Relaxed structures: AuGa2 on Ga2AsP(110)

The contact is strained to fit the semiconductor's face, in one or more orientations, and the learned potential PET-MAD chose the terminations. DFT then relaxed each cell, with the semiconductor's middle held.

A periodic cell with two interfaces (As28Au21Ga94P24), relaxed in r2SCAN:
167
Lattice="7.8608 0 0 0 11.1223 0 -0.006 -0.0299 40.0273" pbc="T T T"
Ga 1.965 2.732 0
Ga 5.896 2.732 0
As 0 4.171 0
As 3.93 4.171 0
Ga 1.965 8.293 0
Ga 5.896 8.293 0
As 0 9.732 0
As 3.93 9.732 0
Ga 0 0.049 1.965
Ga 3.93 0.049 1.965
P 1.965 1.39 1.965
P 5.896 1.39 1.965
Ga 0 5.61 1.965
Ga 3.93 5.61 1.965
P 1.965 6.951 1.965
P 5.896 6.951 1.965
Ga 1.965 2.732 3.931
Ga 5.896 2.732 3.931
As 0 4.171 3.931
As 3.93 4.171 3.931
Ga 1.965 8.293 3.931
Ga 5.896 8.293 3.931
As 0 9.732 3.931
As 3.93 9.732 3.931
Ga 7.857 0.032 5.909
Ga 3.926 0.053 5.891
P 1.955 1.387 5.895
P 5.901 1.384 5.884
Ga 3.929 5.604 5.902
Ga 7.857 5.607 5.899
P 1.963 6.942 5.886
P 5.891 6.945 5.89
Ga 5.913 2.742 7.828
Ga 1.955 2.752 7.847
Ga 1.965 8.289 7.841
As 3.924 9.722 7.842
As 0 4.199 7.885
As 3.939 4.157 7.865
Ga 5.874 8.267 7.865
As 7.842 9.702 7.881
Ga 3.918 0.092 9.755
Ga 7.852 0.053 9.825
P 1.939 1.373 9.777
P 5.886 1.391 9.766
Ga 7.852 5.673 9.849
P 2.004 6.916 9.791
P 5.854 6.942 9.84
Ga 3.922 5.532 9.876
Ga 2.103 8.384 11.603
Ga 5.848 2.701 11.733
Ga 1.824 2.567 11.815
As 7.803 4.198 11.777
Ga 5.982 8.268 11.813
As 0.076 9.712 11.798
As 4.066 9.859 11.767
As 3.782 4.087 11.858
Au 1.127 1.112 13.918
Ga 3.586 5.492 13.921
Ga 3.371 10.919 13.918
Ga 6.278 1.81 14.006
Ga 5.764 7.218 14.023
Au 3.059 8.029 14.056
Ga 0.564 3.638 14.208
Ga 0.917 9.569 14.174
Au 6.071 4.659 14.356
Ga 4.687 9.192 15.845
Ga 7.356 0.006 15.87
Au 4.79 0.75 15.887
Au 2.182 4.579 15.929
Au 7.228 8.41 15.957
Ga 2.354 1.881 16.105
Ga 4.655 3.455 16.069
Ga 7.483 5.758 16.17
Ga 1.874 7.235 16.166
Ga 6.151 1.835 17.947
Au 0.835 0.884 18
Ga 0.721 3.608 17.979
Ga 3.554 5.562 17.984
Ga 5.887 7.306 17.985
Au 3.373 8.297 18.027
Ga 0.843 9.325 17.989
Ga 3.397 10.975 17.969
Au 6.051 4.56 18.058
Au 4.78 0.85 20
Ga 2.269 1.852 20
Ga 4.588 3.534 20.001
Au 2.128 4.577 20
Ga 7.499 5.608 20.002
Ga 1.94 7.271 19.999
Au 7.3 8.315 20.001
Ga 4.813 9.309 20
Ga 7.265 10.997 19.999
Au 6.047 4.56 21.948
Au 0.831 0.886 21.999
Ga 0.719 3.612 22.024
Ga 3.549 5.562 22.019
Ga 5.886 7.308 22.019
Au 3.37 8.298 21.972
Ga 0.838 9.326 22.014
Ga 3.397 10.977 22.034
Ga 6.146 1.832 22.057
Ga 7.48 5.761 23.841
Ga 1.871 7.242 23.839
Ga 2.345 1.881 23.897
Ga 4.644 3.448 23.934
Ga 7.358 0.009 24.141
Au 4.785 0.745 24.124
Au 2.175 4.582 24.082
Au 7.223 8.415 24.053
Ga 4.676 9.186 24.166
Au 6.063 4.651 25.643
Ga 0.563 3.645 25.815
Ga 0.911 9.57 25.845
Ga 6.277 1.812 26
Ga 5.76 7.211 25.985
Au 3.05 8.019 25.958
Au 1.132 1.115 26.092
Ga 3.581 5.482 26.097
Ga 3.371 10.912 26.101
Ga 1.833 2.547 28.207
As 3.788 4.071 28.16
As 7.813 4.174 28.249
Ga 5.982 8.245 28.204
As 0.08 9.683 28.223
Ga 5.854 2.683 28.283
As 4.067 9.838 28.25
Ga 2.107 8.358 28.417
Ga 3.926 5.508 30.149
Ga 7.855 0.029 30.194
P 1.944 1.349 30.243
Ga -0.004 5.65 30.176
P 2.009 6.893 30.233
P 5.857 6.92 30.181
Ga 3.922 0.067 30.266
P 5.889 1.369 30.252
As 0 4.174 32.14
As 7.843 9.677 32.142
Ga 1.955 2.725 32.177
Ga 5.914 2.714 32.196
As 3.939 4.13 32.16
Ga 5.875 8.241 32.159
Ga 1.966 8.264 32.184
As 3.926 9.698 32.182
Ga -0.006 0.004 34.117
Ga 3.924 0.026 34.136
P 1.953 1.36 34.131
P 5.898 1.357 34.142
Ga 3.927 5.576 34.125
Ga 7.854 5.579 34.128
P 1.96 6.915 34.14
P 5.888 6.918 34.135
Ga 1.959 2.702 36.097
Ga 5.89 2.702 36.097
As -0.006 4.141 36.097
As 3.924 4.141 36.097
Ga 1.959 8.263 36.097
Ga 5.89 8.263 36.097
As -0.006 9.703 36.097
As 3.924 9.703 36.097
Ga -0.006 0.019 38.062
Ga 3.924 0.019 38.062
P 1.959 1.36 38.062
P 5.89 1.36 38.062
Ga -0.006 5.58 38.062
Ga 3.924 5.58 38.062
P 1.959 6.921 38.062
P 5.89 6.921 38.062

A periodic cell with two interfaces (As35Au24Ga121P31), relaxed in r2SCAN:
211
Lattice="-7.8608 5.5612 0 -3.9304 -11.1223 0 -3.1341 -2.2912 40.341" pbc="T T T"
Ga -5.896 -8.391 0
As -7.861 -6.951 0
As -3.93 -6.951 0
Ga -9.826 -2.829 0
Ga -5.896 -2.83 0
Ga -1.965 -2.829 0
As -7.861 -1.39 0
As -3.93 -1.39 0
Ga -5.896 2.732 0
As -7.861 4.171 0
P -5.896 -9.732 1.965
Ga -11.791 -5.512 1.965
Ga -7.861 -5.512 1.965
Ga -3.93 -5.512 1.965
P -9.826 -4.171 1.965
P -5.896 -4.171 1.965
P -1.965 -4.171 1.965
Ga -7.861 0.049 1.965
Ga -3.93 0.049 1.965
P -5.896 1.39 1.965
Ga -5.896 -8.391 3.931
As -7.861 -6.951 3.931
As -3.93 -6.951 3.931
Ga -9.826 -2.829 3.931
Ga -5.896 -2.829 3.931
Ga -1.965 -2.829 3.931
As -7.861 -1.39 3.931
As -3.93 -1.39 3.931
Ga -5.896 2.732 3.931
As -7.861 4.171 3.931
P -5.898 -9.736 5.874
Ga -11.786 -5.501 5.873
Ga -7.864 -5.514 5.907
Ga -3.928 -5.516 5.9
P -9.822 -4.162 5.894
P -5.898 -4.175 5.898
P -1.965 -4.174 5.89
Ga -7.856 0.046 5.907
Ga -3.932 0.037 5.903
P -5.888 1.387 5.901
Ga -5.899 -8.358 7.801
Ga -1.973 -2.826 7.847
As -7.853 4.15 7.8
As -7.864 -6.941 7.892
As -3.92 -6.94 7.879
Ga -9.804 -2.812 7.854
Ga -5.904 -2.838 7.868
As -7.848 -1.369 7.9
As -3.947 -1.396 7.878
Ga -5.886 2.727 7.87
P -5.912 -9.77 9.684
Ga -11.794 -5.482 9.692
Ga -3.934 -5.477 9.844
P -9.788 -4.202 9.791
Ga -3.96 0.064 9.836
P -9.815 1.411 9.825
Ga -7.814 -5.544 9.905
P -5.9 -4.156 9.851
Ga -7.847 0.083 9.875
P -5.899 1.439 9.879
Ga -5.867 -8.551 11.665
As -3.957 -7.023 11.74
As -11.8 -6.813 11.688
Ga -9.818 -2.801 11.671
Ga -1.988 -2.775 11.764
As -3.973 -1.352 11.816
As -7.79 -7.018 11.899
Ga -5.881 -2.873 11.858
As -7.826 -1.363 11.878
Ga -5.93 2.789 11.867
Ga -11.516 -5.189 13.525
Ga -6.047 -9.874 13.861
Ga -4.226 -6.154 14.018
Ga -7.853 -0.118 14.035
Ga -9.932 1.543 13.961
Ga -6.917 -6.349 14.119
Ga -5.705 -3.983 14.072
Ga -6.96 2.332 14.086
Ga -9.653 -3.315 14.167
Ga -3.804 -0.591 14.16
Au -9.951 -0.9 15.393
Au -11.698 -6.774 15.54
Au -7.891 -4.461 15.545
Au -3.785 -2.849 15.534
Au -5.742 0.486 15.509
Au -5.908 -8.142 15.677
Ga -4.881 -10.262 16.917
Ga -7.854 -9.357 16.912
Ga -9.833 -5.554 16.902
Ga -3.866 -7.431 17.049
Ga -5.788 -3.769 16.998
Ga -1.895 -1.911 17.033
Ga -7.907 -0.157 16.989
Ga -6.71 2.511 17.017
Ga -8.966 -2.706 17.085
Ga -6.912 -6.316 17.186
Ga -2.905 -4.679 17.191
Ga -4.813 -1.151 17.242
Au -8.823 -7.399 18.482
Au -6.814 -11.128 18.569
Au -10.829 -3.77 18.568
Au -6.911 -2.002 18.588
Au -8.721 1.788 18.572
Au -4.88 -5.639 18.677
Ga -4.897 -10.222 20.103
Ga -7.84 -9.274 20.119
Ga -10.732 -8.339 20.07
Ga -9.74 -5.566 20.15
Ga -2.846 -4.746 20.087
Ga -8.863 -2.887 20.149
Ga -1.821 -1.869 20.085
Ga -4.86 -1.018 20.057
Ga -7.934 -0.146 20.138
Ga -6.899 -6.573 20.174
Ga -5.919 -3.788 20.225
Ga -4.039 -7.554 20.253
Au -5.898 0.833 21.527
Au -3.83 -2.868 21.56
Au -11.668 -6.424 21.687
Au -9.952 -1.107 21.711
Au -5.989 -8.455 21.804
Au -7.823 -4.685 21.777
Ga -8.041 0.145 22.913
Ga -9.644 3.449 22.958
Ga -10.794 -8.419 23.091
Ga -4.963 -1.038 23.117
Ga -7.79 -9.707 23.241
Ga -6.008 -3.468 23.17
Ga -9.651 -5.793 23.292
Ga -3.115 -4.762 23.255
Ga -5.087 -10.402 23.354
Ga -4.046 -7.473 23.408
Ga -6.888 -6.59 23.433
Ga -8.937 -2.859 23.474
Au -10.927 -4.026 24.735
Au -7.12 -1.43 24.696
Au -6.846 -11.778 24.788
Au -8.816 -7.914 24.758
Au -5.141 -5.151 24.838
Au -9.069 1.694 24.812
Ga -6.324 1.043 25.373
Ga -3.309 -3.078 26.115
Ga -9.796 -5.956 26.187
Ga -12.573 -5.698 26.185
Ga -6.125 -3.198 26.24
Ga -9.035 -0.706 26.276
Ga -11.432 -8.023 26.441
Ga -4.921 -0.929 26.415
Ga -7.157 -7.824 26.613
Ga -11.032 -2.242 26.587
P -5.179 -6.564 26.776
Ga -9.075 -5.139 28.455
Ga -12.941 -5.02 28.547
As -7.041 -3.763 28.461
As -3.124 -3.767 28.504
Ga -5.099 0.4 28.534
As -11.006 -9.251 28.55
As -7.117 -9.225 28.591
As -10.962 -3.581 28.646
Ga -8.999 0.359 28.572
Ga -5.1 -5.214 28.73
Ga -7.047 -2.265 30.441
Ga -3.128 -2.243 30.441
Ga -10.99 -7.773 30.493
P -12.966 -6.443 30.467
P -9.039 -6.427 30.482
P -5.099 -0.918 30.505
Ga -7.1 -7.785 30.557
Ga -10.972 -2.217 30.616
P -9 -0.915 30.557
P -5.102 -6.508 30.66
As -7.065 -3.676 32.448
As -10.982 1.888 32.443
Ga -9.042 -10.699 32.48
As -7.081 -9.262 32.487
As -10.985 -9.225 32.463
Ga -12.969 -5.132 32.466
Ga -9.025 -5.12 32.473
Ga -5.098 -5.096 32.539
As -10.996 -3.704 32.522
Ga -9.01 0.454 32.492
Ga -10.989 -7.803 34.441
Ga -7.066 -7.81 34.446
P -12.96 -6.465 34.442
P -9.023 -6.462 34.442
Ga -7.07 -2.247 34.431
Ga -3.129 -2.25 34.429
P -5.103 -0.911 34.448
P -5.1 -6.465 34.47
Ga -10.993 -2.24 34.458
P -9.03 -0.896 34.451
Ga -9.03 -10.682 36.41
As -10.995 -9.242 36.41
As -7.065 -9.242 36.41
Ga -12.96 -5.121 36.41
Ga -9.03 -5.121 36.41
Ga -5.099 -5.121 36.41
As -10.995 -3.681 36.41
As -7.065 -3.681 36.41
Ga -9.03 0.441 36.41
As -10.995 1.88 36.41
Ga -10.995 -7.803 38.376
Ga -7.065 -7.803 38.376
P -12.96 -6.462 38.376
P -9.03 -6.462 38.376
P -5.099 -6.462 38.376
Ga -10.995 -2.242 38.376
Ga -7.065 -2.242 38.376
Ga -3.134 -2.242 38.376
P -9.03 -0.901 38.376
P -5.099 -0.901 38.376

A periodic cell with two interfaces (As27Au21Ga92P24), relaxed in r2SCAN:
164
Lattice="-7.8608 0 0 -3.9304 -11.1223 0 4.0539 0.6384 39.4501" pbc="T T T"
Ga -9.826 -8.391 0
Ga -5.896 -8.391 0
As -7.861 -6.951 0
As -3.93 -6.951 0
Ga -5.896 -2.83 0
Ga -1.965 -2.83 0
As -7.861 -1.39 0
As -3.93 -1.39 0
Ga -7.861 -11.073 1.965
Ga -3.93 -11.073 1.965
P -9.826 -9.732 1.965
P -5.896 -9.732 1.965
Ga -7.861 -5.512 1.965
Ga -3.93 -5.512 1.965
P -5.896 -4.171 1.965
P -1.965 -4.171 1.965
Ga -9.826 -8.391 3.931
Ga -5.896 -8.391 3.931
As -7.861 -6.951 3.931
As -3.93 -6.951 3.931
Ga -5.896 -2.83 3.931
Ga -1.965 -2.83 3.931
As -7.861 -1.39 3.931
As -3.93 -1.39 3.931
P -9.825 -9.73 5.888
P -5.9 -9.726 5.898
Ga -7.864 -5.527 5.913
Ga -3.928 -5.502 5.875
P -5.901 -4.178 5.888
P -1.961 -4.17 5.901
Ga -3.93 0.049 5.895
Ga -0.004 0.057 5.901
As -3.936 -6.947 7.818
Ga -5.919 -2.801 7.821
Ga -9.838 -8.402 7.862
Ga -5.888 -8.392 7.873
As -7.864 -6.958 7.902
Ga -1.947 -2.809 7.859
As -3.928 -1.392 7.855
As -0.002 -1.368 7.874
Ga -3.935 -5.451 9.721
P -9.85 -9.787 9.791
P -5.821 -9.769 9.818
P -1.955 -4.152 9.823
P -5.917 -4.119 9.8
Ga -3.894 0.096 9.788
Ga -7.861 -5.496 9.872
Ga 0.01 -0.084 9.962
Ga -2.05 -8.375 11.679
As -3.933 -6.818 11.676
Ga -5.98 -2.684 11.687
As -3.912 -1.345 11.745
Ga -5.803 -8.444 11.779
As -7.825 -7.061 11.77
Ga -2.288 -3.2 12.007
Au -0.315 -1.428 12.041
Ga -3.242 -5.165 13.47
Ga -2.956 -9.342 13.821
Ga -3.156 -0.31 13.867
Ga -7.08 -6.838 14.122
Ga -6.831 -2.603 14.063
Au -5.678 -9.239 14.263
Au -1.569 -2.358 14.534
Au -5.528 -4.762 14.705
Au -1.764 -6.892 14.854
Au -5.625 -0.32 14.854
Ga -4.363 -7.137 15.281
Ga -0.348 -0.166 15.32
Ga -8.211 -9.193 15.377
Ga -0.415 -4.659 15.36
Ga -4.182 -2.582 15.372
Ga -5.766 -9.397 16.998
Ga -1.823 -2.725 17.112
Ga -5.758 -4.949 17.277
Ga -1.813 -7.271 17.403
Ga -5.716 -0.556 17.425
Au -4.462 -7.244 17.884
Au -0.527 -4.976 17.95
Au -0.519 -0.519 17.909
Au -8.273 -9.469 18.015
Au -4.364 -2.788 18.039
Ga -3.121 -9.457 18.785
Ga -7.006 -7.219 18.771
Ga -3.11 -5.024 18.762
Ga 0.83 -2.767 18.767
Ga -3.052 -0.548 18.864
Ga -4.495 -7.23 20.516
Ga -8.364 -9.482 20.616
Ga -0.585 -4.965 20.563
Ga -4.438 -2.688 20.636
Ga -0.607 -0.496 20.555
Au -3.224 -9.451 21.398
Au -7.067 -7.263 21.387
Au -3.155 -4.957 21.367
Au 0.687 -2.77 21.366
Au -3.098 -0.51 21.56
Ga -1.833 -7.259 21.922
Ga -5.796 -5.002 21.95
Ga -5.785 -0.573 21.99
Ga -1.827 -2.727 22.348
Ga -5.758 -9.396 22.437
Ga -3.263 -4.538 23.939
Ga -3.24 -9.11 24.026
Ga -7.193 -7.048 24
Ga 0.584 -2.442 24.003
Ga -3.103 -0.279 24.181
Au -1.933 -6.814 24.449
Au -5.926 -4.679 24.506
Au 2.113 -0.238 24.539
Au -5.87 -9.044 25.138
Au -1.908 -2.589 25.088
Ga -4.461 -6.74 25.223
Ga -0.439 -0.121 25.401
Ga -0.519 -4.853 25.543
Ga -4.635 -2.598 25.489
Ga -8.281 -9.735 26.165
Ga -5.899 -7.914 27.546
Ga -1.652 -7.958 27.612
As -3.777 -6.613 27.595
As 0.097 -6.207 27.584
Ga -1.886 -2.098 27.636
Ga -5.653 -2.06 27.75
As 0.143 -0.743 27.695
As -3.778 -0.502 27.784
Ga -3.809 -4.944 29.488
P -1.891 -3.532 29.547
Ga -3.805 -10.369 29.634
P -5.808 -9.073 29.648
Ga 0.105 -4.832 29.573
P -5.746 -3.547 29.587
P -1.819 -9.076 29.722
Ga -7.739 -10.404 29.831
Ga -5.768 -7.705 31.581
Ga -1.845 -7.71 31.629
As -3.804 -6.28 31.55
As 0.122 -6.272 31.561
Ga -1.847 -2.221 31.564
Ga 2.091 -2.218 31.585
As 0.12 -0.772 31.553
As -3.805 -0.797 31.68
Ga -3.812 -10.449 33.537
P -5.768 -9.08 33.54
Ga -3.808 -4.867 33.543
P -1.837 -3.538 33.55
Ga -7.734 -10.419 33.583
P -1.848 -9.091 33.563
Ga 0.123 -4.877 33.553
P -5.778 -3.538 33.562
Ga -5.772 -7.752 35.519
Ga -1.842 -7.752 35.519
As -3.807 -6.313 35.519
As 0.124 -6.313 35.519
Ga -1.842 -2.191 35.519
Ga 2.089 -2.191 35.519
As -3.807 -0.752 35.519
As 0.124 -0.752 35.519
Ga -7.737 -10.435 37.485
Ga -3.807 -10.435 37.485
P -5.772 -9.094 37.485
P -1.842 -9.094 37.485
Ga -3.807 -4.874 37.485
Ga 0.124 -4.874 37.485
P -1.842 -3.533 37.485
P 2.089 -3.533 37.485
